Relaxed structures from a DFT study of interstitial H near the interface of SiO2 on the polar faces of 4H-SiC

They can include metastable forms and reference structures, such as a clean host or a free molecule. Learned potentials proposed many of the starting structures, and made any amorphous part.

A periodic cell (C182H17O126Si240, charge +1), relaxed in HSE06:
565
Lattice="10.6704 11.089 0 -11.524 11.089 0 -0.8096 0.6209 25.9901" pbc="T T T"
C 4.06 4.634 0.51
C 3.633 15.722 0.511
C 3.169 7.625 0.634
C 2.741 18.712 0.634
C 0.97 5.3 0.73
C -4.941 6.861 0.709
C 6.155 6.864 0.709
C -2.822 9.028 0.708
C 8.273 9.031 0.71
C -3.558 12.133 0.737
C 7.537 12.135 0.742
C -6.589 12.722 0.652
C 4.508 12.722 0.658
C 0.543 16.388 0.731
C 1.886 2.38 0.767
C -1.084 3.051 0.801
C -1.912 6.066 0.814
C 0.184 8.288 0.815
C -5.791 9.815 0.786
C 5.306 9.817 0.791
C -8.78 10.56 0.765
C 2.319 10.56 0.77
C -0.67 11.2 0.776
C 10.423 11.202 0.776
C 1.461 13.469 0.772
C -1.508 14.139 0.799
C -4.49 14.979 0.783
C 6.606 14.978 0.788
C -2.339 17.157 0.811
C -0.245 19.378 0.811
Si 2.752 5.853 1.173
Si -7.897 13.987 1.232
Si 3.202 13.986 1.241
Si 2.325 16.939 1.175
Si -6.22 8.083 1.333
Si 4.876 8.086 1.337
Si -4.061 10.324 1.27
Si 7.034 10.327 1.278
Si -4.925 13.264 1.348
Si -5.787 16.22 1.293
Si 5.309 16.217 1.298
Si 1.467 19.906 1.345
Si 0.605 3.579 1.39
Si -2.36 4.319 1.398
Si -0.225 6.584 1.444
Si -3.243 7.32 1.353
Si 1.896 8.818 1.351
Si -1.114 9.498 1.383
Si -7.063 11.041 1.359
Si 4.035 11.043 1.369
Si -10.067 11.749 1.383
Si 1.034 11.749 1.389
Si 6.17 13.264 1.359
Si 0.182 14.667 1.393
Si -2.785 15.409 1.392
Si -0.652 17.673 1.441
Si -3.67 18.411 1.352
Si -1.544 20.589 1.382
Si -1.888 12.451 1.502
Si 9.206 12.454 1.506
C 2.751 5.844 3.126
C 2.325 16.931 3.129
C -3.22 7.317 3.237
C -6.218 8.069 3.217
C 4.878 8.072 3.221
C 1.906 8.804 3.239
C -4.06 10.309 3.19
C 7.035 10.312 3.197
C -7.061 11.033 3.24
C 4.036 11.035 3.248
C -4.926 13.24 3.236
C 6.168 13.239 3.245
C -7.904 13.988 3.161
C 3.195 13.986 3.168
C -5.795 16.203 3.195
C 5.301 16.199 3.2
C -3.648 18.409 3.236
C 1.477 19.892 3.233
C 0.618 3.608 3.268
C -2.361 4.356 3.27
C -0.22 6.57 3.297
C -1.096 9.519 3.265
C -10.057 11.756 3.263
C 1.044 11.755 3.268
C -1.918 12.474 3.336
C 9.176 12.476 3.341
C 0.194 14.697 3.27
C -2.786 15.449 3.264
C -0.647 17.661 3.295
C -1.524 20.61 3.264
Si 2.338 4.13 3.81
Si 4.448 6.343 3.821
Si -4.504 8.569 3.832
Si 6.592 8.572 3.836
Si -5.349 11.514 3.844
Si -8.342 12.266 3.841
Si -6.212 14.48 3.826
Si 4.883 14.475 3.846
Si 1.917 15.213 3.823
Si 4.022 17.427 3.823
Si 0.21 1.895 3.922
Si -0.653 4.843 3.894
Si -3.66 5.593 3.856
Si 1.498 7.072 3.853
Si -1.515 7.803 3.89
Si -7.492 9.299 3.851
Si 3.607 9.307 3.868
Si 0.62 10.025 3.883
Si -2.369 10.748 3.897
Si 8.725 10.75 3.902
Si 5.745 11.517 3.865
Si 2.76 12.267 3.86
Si -0.212 12.983 3.922
Si -3.216 13.724 3.875
Si 7.871 13.721 3.894
Si -1.076 15.933 3.892
Si -4.085 16.685 3.851
Si 1.071 18.159 3.851
Si -1.942 18.893 3.889
Si 0.191 21.113 3.879
C 2.336 4.134 5.722
C -3.655 5.595 5.747
C 4.453 6.343 5.727
C 1.495 7.073 5.75
C -4.507 8.564 5.733
C 6.59 8.566 5.736
C -7.492 9.29 5.746
C -5.35 11.504 5.739
C -8.34 12.26 5.747
C -6.208 14.472 5.73
C 4.887 14.469 5.746
C 1.918 15.214 5.735
C -4.082 16.685 5.745
C 4.028 17.43 5.728
C 1.068 18.161 5.747
C 0.202 1.897 5.798
C -0.654 4.848 5.774
C -1.512 7.806 5.772
C 3.608 9.304 5.762
C 0.622 10.028 5.777
C -2.372 10.753 5.779
C 8.724 10.754 5.782
C 5.744 11.505 5.756
C 2.759 12.261 5.761
C -0.223 12.985 5.796
C -3.211 13.725 5.756
C 7.871 13.72 5.774
C -1.078 15.939 5.77
C -1.939 18.896 5.772
C 0.196 21.118 5.776
Si -7.063 11.004 6.329
Si -4.914 13.233 6.313
Si -7.923 13.995 6.329
Si 0.638 3.628 6.379
Si -2.37 4.36 6.373
Si 2.764 5.848 6.381
Si -0.215 6.578 6.371
Si -3.231 7.325 6.36
Si -6.209 8.06 6.366
Si 4.885 8.069 6.369
Si 1.909 8.798 6.39
Si -1.084 9.529 6.398
Si -4.077 10.272 6.388
Si 7.015 10.278 6.396
Si 4.038 11.026 6.39
Si -10.045 11.756 6.399
Si 1.059 11.756 6.403
Si -1.937 12.481 6.38
Si 9.151 12.483 6.386
Si 6.159 13.225 6.378
Si 3.188 13.981 6.386
Si 0.217 14.717 6.379
Si -2.791 15.456 6.366
Si -5.794 16.206 6.353
Si 5.303 16.198 6.359
Si 2.337 16.931 6.381
Si -0.641 17.668 6.368
Si -3.659 18.419 6.36
Si 1.478 19.883 6.385
Si -1.514 20.62 6.399
C -0.21 6.581 8.247
C -3.235 7.333 8.236
C -7.06 11 8.25
C -4.903 13.225 8.22
C -7.911 13.981 8.248
C -2.791 15.447 8.245
C -5.799 16.202 8.241
C 5.3 16.202 8.242
C -0.636 17.673 8.244
C -3.662 18.423 8.236
C 0.653 3.627 8.261
C -2.363 4.358 8.251
C 2.763 5.836 8.283
C -6.21 8.066 8.264
C 4.887 8.064 8.265
C -9.185 8.801 8.278
C 1.909 8.795 8.28
C -1.085 9.535 8.281
C -4.082 10.28 8.284
C 7.015 10.281 8.287
C 4.035 11.021 8.286
C -10.04 11.762 8.295
C 1.054 11.759 8.291
C -1.944 12.48 8.253
C 9.153 12.481 8.258
C 6.155 13.215 8.259
C 3.188 13.975 8.284
C 0.22 14.718 8.256
C 2.334 16.932 8.278
C -1.51 20.626 8.283
Si -6.605 12.732 8.552
Si -1.933 6.115 8.824
Si -1.479 14.195 8.846
Si 6.566 14.946 8.835
Si -4.525 14.967 8.829
Si -2.358 17.208 8.822
Si -1.056 3.106 8.85
Si 1.053 5.348 8.915
Si -4.931 6.829 8.888
Si -7.907 7.564 8.917
Si 3.19 7.567 8.918
Si 0.2 8.3 8.901
Si -2.796 9.042 8.902
Si -5.777 9.774 8.924
Si 5.309 9.786 8.922
Si -8.772 10.522 8.917
Si 2.334 10.523 8.915
Si -11.763 11.267 8.911
Si -0.659 11.265 8.906
Si -3.632 11.994 8.913
Si 7.448 12.008 8.916
Si 4.457 12.741 8.94
Si -9.617 13.488 8.93
Si 1.486 13.49 8.923
Si -7.484 15.702 8.924
Si 3.608 15.696 8.916
Si 0.628 16.435 8.909
Si -5.359 17.927 8.889
Si -0.228 19.391 8.901
Si -3.227 20.137 8.903
H -7.213 12.844 10.137
C -1.043 3.093 10.709
C -1.936 6.122 10.671
C -1.473 14.182 10.705
C -4.548 14.935 10.677
C 6.556 14.937 10.683
C -2.363 17.209 10.668
C 1.05 5.344 10.822
C -4.933 6.831 10.782
C -7.906 7.567 10.82
C 3.192 7.567 10.822
C 0.192 8.296 10.79
C -2.806 9.048 10.795
C -5.796 9.789 10.83
C 5.308 9.784 10.825
C -8.766 10.526 10.807
C 2.326 10.525 10.802
C -11.762 11.276 10.801
C -0.672 11.275 10.796
C -3.657 12.017 10.82
C 7.452 12.012 10.825
C -9.604 13.505 10.845
C 1.48 13.499 10.826
C -7.491 15.689 10.838
C 3.61 15.698 10.821
C 0.624 16.431 10.816
C -5.361 17.918 10.784
C -0.234 19.384 10.789
C -3.229 20.135 10.795
C 4.453 12.739 10.866
Si -2.367 4.355 11.091
C -6.683 12.74 11.105
Si -2.789 15.444 11.089
Si -5.328 5.091 11.387
Si -0.262 6.564 11.399
Si -3.217 7.299 11.387
Si -9.205 8.791 11.423
Si 1.894 8.802 11.419
Si -1.086 9.544 11.394
Si -4.08 10.28 11.443
Si 7.018 10.281 11.44
Si -10.054 11.766 11.419
Si 1.044 11.766 11.406
Si -5.755 16.186 11.395
Si -0.686 17.649 11.395
Si -3.643 18.389 11.387
Si -1.512 20.632 11.396
Si -1.512 1.426 11.457
Si 0.595 3.628 11.465
Si 2.756 5.851 11.463
Si -6.199 8.053 11.468
Si 4.899 8.063 11.466
Si 4.021 10.999 11.481
Si -1.936 12.517 11.454
Si -4.895 13.272 11.47
Si 6.177 13.253 11.45
Si 3.173 13.99 11.5
Si 0.177 14.71 11.454
Si 2.336 16.929 11.453
Si -7.095 10.946 11.555
Si -7.975 14.047 11.632
C -2.361 4.338 12.813
C -2.793 15.423 12.811
C -5.283 5.08 13.264
C -0.29 6.533 13.297
C -3.2 7.268 13.279
C -9.223 8.793 13.296
C 1.874 8.799 13.29
C -1.085 9.558 13.261
C -4.082 10.28 13.328
C 7.017 10.28 13.326
C -10.047 11.767 13.274
C 1.046 11.768 13.26
C -5.711 16.17 13.272
C -0.717 17.618 13.292
C -3.626 18.356 13.279
C -1.51 20.646 13.261
C -1.517 1.451 13.43
C 0.556 3.627 13.416
C 2.776 5.861 13.367
C -6.183 8.052 13.407
C 4.916 8.056 13.404
C 4.017 10.981 13.402
C -1.946 12.541 13.426
C -4.911 13.267 13.392
C 6.192 13.266 13.379
C 0.133 14.714 13.403
C 2.354 16.945 13.354
C -7.087 10.961 13.451
C -7.964 14.031 13.545
C 3.152 14.01 13.459
Si -0.913 4.795 13.847
Si -3.465 5.435 13.788
Si -1.507 7.815 13.844
Si -1.333 15.88 13.837
Si -3.887 16.526 13.79
Si -1.932 18.902 13.843
Si -2.746 2.881 13.872
Si -6.546 6.292 13.921
Si 4.55 6.303 13.927
Si 1.414 7.08 13.898
Si -10.486 10.042 13.889
Si 0.614 10.049 13.882
Si -2.37 10.773 13.929
Si 8.725 10.773 13.929
Si -3.167 13.971 13.879
Si 0.989 18.154 13.894
Si 0.217 1.873 14
Si -4.437 8.522 13.96
Si 6.661 8.527 13.959
Si 3.551 9.218 14.034
Si -5.354 11.512 13.984
Si 5.74 11.519 13.967
Si -8.374 12.23 14
Si 2.73 12.237 13.96
Si -0.205 12.962 13.989
Si -6.173 14.514 13.992
Si 4.919 14.503 13.959
Si 1.815 15.284 14.04
Si 2.218 4.217 14.083
Si -7.55 9.196 14.059
C -2.385 4.408 15.13
C -2.804 15.497 15.129
H 1.255 7.155 15.345
H 0.83 18.223 15.342
O -6.311 6.157 15.547
O -1.564 7.945 15.472
O -10.441 10.208 15.531
O 0.663 10.218 15.524
O -1.988 19.03 15.472
O 4.789 6.165 15.551
O -4.11 8.562 15.587
O 6.991 8.558 15.586
O 3.319 8.942 15.648
O -2.367 10.511 15.556
O 8.733 10.508 15.557
O -5.458 11.542 15.594
O 5.634 11.535 15.581
O -8.585 12.1 15.621
O 2.518 12.118 15.587
O -0.006 12.749 15.646
O -5.988 14.733 15.612
O 5.084 14.719 15.586
O 0.42 1.653 15.656
O 1.933 4.517 15.683
O -7.786 8.917 15.666
O 1.554 15.574 15.652
Si -2.615 9.002 16.126
Si -3.039 20.088 16.126
H -2.404 4.448 16.215
Si -10.016 11.621 16.235
Si 1.095 11.636 16.217
H -2.819 15.538 16.213
Si -6.349 16.016 16.534
Si 4.75 15.999 16.518
H -0.708 1.783 17.094
Si 2.378 5.154 17.115
O 2.433 6.766 17.096
Si -8.035 8.233 17.132
Si 3.07 8.259 17.114
Si 5.787 11.843 17.147
H -1.129 12.872 17.092
Si 1.961 16.214 17.094
O 2.002 17.829 17.097
Si -5.309 11.841 17.162
O -4.076 12.863 17.334
O 7.018 12.868 17.325
O 3.441 15.65 17.395
O -7.668 15.661 17.39
O -4.84 5.279 17.651
O -2.355 8.946 17.691
O 4.453 12.555 17.741
O -5.277 16.387 17.674
O -2.778 20.03 17.692
O -6.577 8.183 17.809
O 4.527 8.197 17.791
O -9.896 11.482 17.832
O 1.212 11.502 17.816
O -6.642 12.558 17.75
O -5.045 10.404 17.868
O 6.06 10.411 17.864
O -1.088 1.555 17.95
O -1.509 12.649 17.95
O -9.031 9.089 18.074
O 2.076 9.115 18.06
O 1.069 15.664 18.323
O 1.498 4.61 18.353
Si -2.92 13.253 18.392
Si 8.171 13.252 18.389
O -2.393 3.784 18.51
O -2.824 14.875 18.511
Si -5.533 9.069 18.65
Si 5.567 9.077 18.642
O -2.158 6.483 18.712
O -2.59 17.571 18.715
Si -2.716 7.989 18.938
Si 1.47 10.332 18.937
Si -3.146 19.078 18.94
O -4.326 8.075 19.047
Si -9.632 10.311 18.951
O -4.756 19.166 19.044
Si -6.986 13.312 19.148
Si 4.119 13.308 19.141
Si -5.231 5.041 19.248
O -8.547 13.699 19.272
O 2.558 13.693 19.278
Si -5.661 16.135 19.269
O -6.061 14.582 19.419
O 5.046 14.577 19.411
Si -2.413 5.077 19.487
Si -2.84 16.164 19.492
Si 1.877 3.714 19.664
H -6.282 5.937 19.718
O 0.062 10.026 19.654
Si 1.451 14.795 19.652
H -6.71 17.03 19.748
O -0.369 21.1 19.667
O -3.35 12.554 19.785
O 7.741 12.553 19.782
O -6.244 9.56 19.997
O 4.849 9.56 19.989
O -3.889 5.234 20.131
O -4.313 16.318 20.145
O 0.522 3.011 20.197
O -8.596 10.657 20.166
O 2.503 10.672 20.158
O 0.098 14.094 20.194
O -2.055 8.6 20.262
O -6.58 12.257 20.291
O 4.532 12.255 20.283
O -2.49 19.685 20.269
O -1.323 4.853 20.649
O -1.744 15.94 20.647
Si -7.049 10.769 20.677
Si 4.051 10.772 20.67
Si -1.009 9.693 20.816
Si -1.446 20.776 20.825
O 2.437 4.65 20.891
O 2.003 15.748 20.87
Si -0.523 3.602 21.297
O -1.85 10.98 21.315
O 9.24 10.979 21.316
Si -2.849 12.255 21.285
Si 8.241 12.256 21.282
Si -0.943 14.688 21.295
O -1.563 2.463 21.739
O -1.984 13.552 21.742
O 1.056 6.697 21.766
O 0.631 17.789 21.763
O -0.239 9.014 22.069
O -0.676 20.101 22.08
Si 1.651 5.245 22.183
O -6.582 10.685 22.226
O 4.512 10.686 22.22
O -4.174 12.026 22.208
O 6.918 12.028 22.208
Si 1.229 16.337 22.172
O 0.406 4.222 22.493
O -0.013 15.31 22.488
Si 0.197 7.636 22.763
Si -0.231 18.722 22.765
Si -5.471 11.529 23.066
Si 5.621 11.529 23.065
O -1.122 6.793 23.224
O -1.547 17.874 23.221
O 2.528 5.498 23.519
O 2.11 16.585 23.507
O -6.294 12.661 23.845
O 4.798 12.657 23.847
O 1.146 7.925 24.049
O -2.267 4.464 24.128
O -2.692 15.55 24.127
O 0.72 19.006 24.05
O -7.407 14.79 24.238
O 3.693 14.789 24.242
O -1.339 2.035 24.338
O -6.021 5.994 24.324
O -7.162 8.186 24.285
O -4.42 8.247 24.3
O 3.934 8.185 24.283
O -8.718 10.115 24.347
O -4.93 10.653 24.299
O 6.163 10.651 24.296
O -11.099 11.252 24.349
O -1.76 13.121 24.338
O -6.449 17.084 24.325
O -4.847 19.336 24.301
O 2.385 10.12 24.351
O -2.384 10.378 24.356
O 0.002 11.246 24.352
O -8.895 12.67 24.378
O 2.2 12.674 24.385
O -2.814 21.469 24.357
Si -1.505 5.878 24.489
Si -1.929 16.964 24.489
Si -7.845 16.264 24.613
Si 3.253 16.263 24.612
Si -5.779 7.515 24.832
Si 5.317 7.517 24.831
Si -8.658 8.562 24.773
Si 2.44 8.565 24.774
Si -3.781 9.674 24.843
Si 7.313 9.677 24.844
Si -7.443 13.293 24.756
Si 3.654 13.293 24.762
Si -9.599 11.322 24.913
Si 1.501 11.324 24.918
Si -1.462 11.628 24.903
Si 9.63 11.631 24.902
Si -2.301 3.123 25.067
Si -2.722 14.21 25.065
O -0.098 5.664 25.311
O -0.524 16.752 25.312
O -2.538 6.767 25.374
O -4.071 13.231 25.354
O 7.022 13.232 25.358
O -2.964 17.856 25.371
H 0.993 3.01 25.663
H -0.644 8.863 25.711
H -6.63 10.445 25.683
H 4.466 10.45 25.689
H 0.57 14.098 25.668
H -5.269 15.589 25.679
H 5.826 15.586 25.684
H -1.076 19.953 25.707
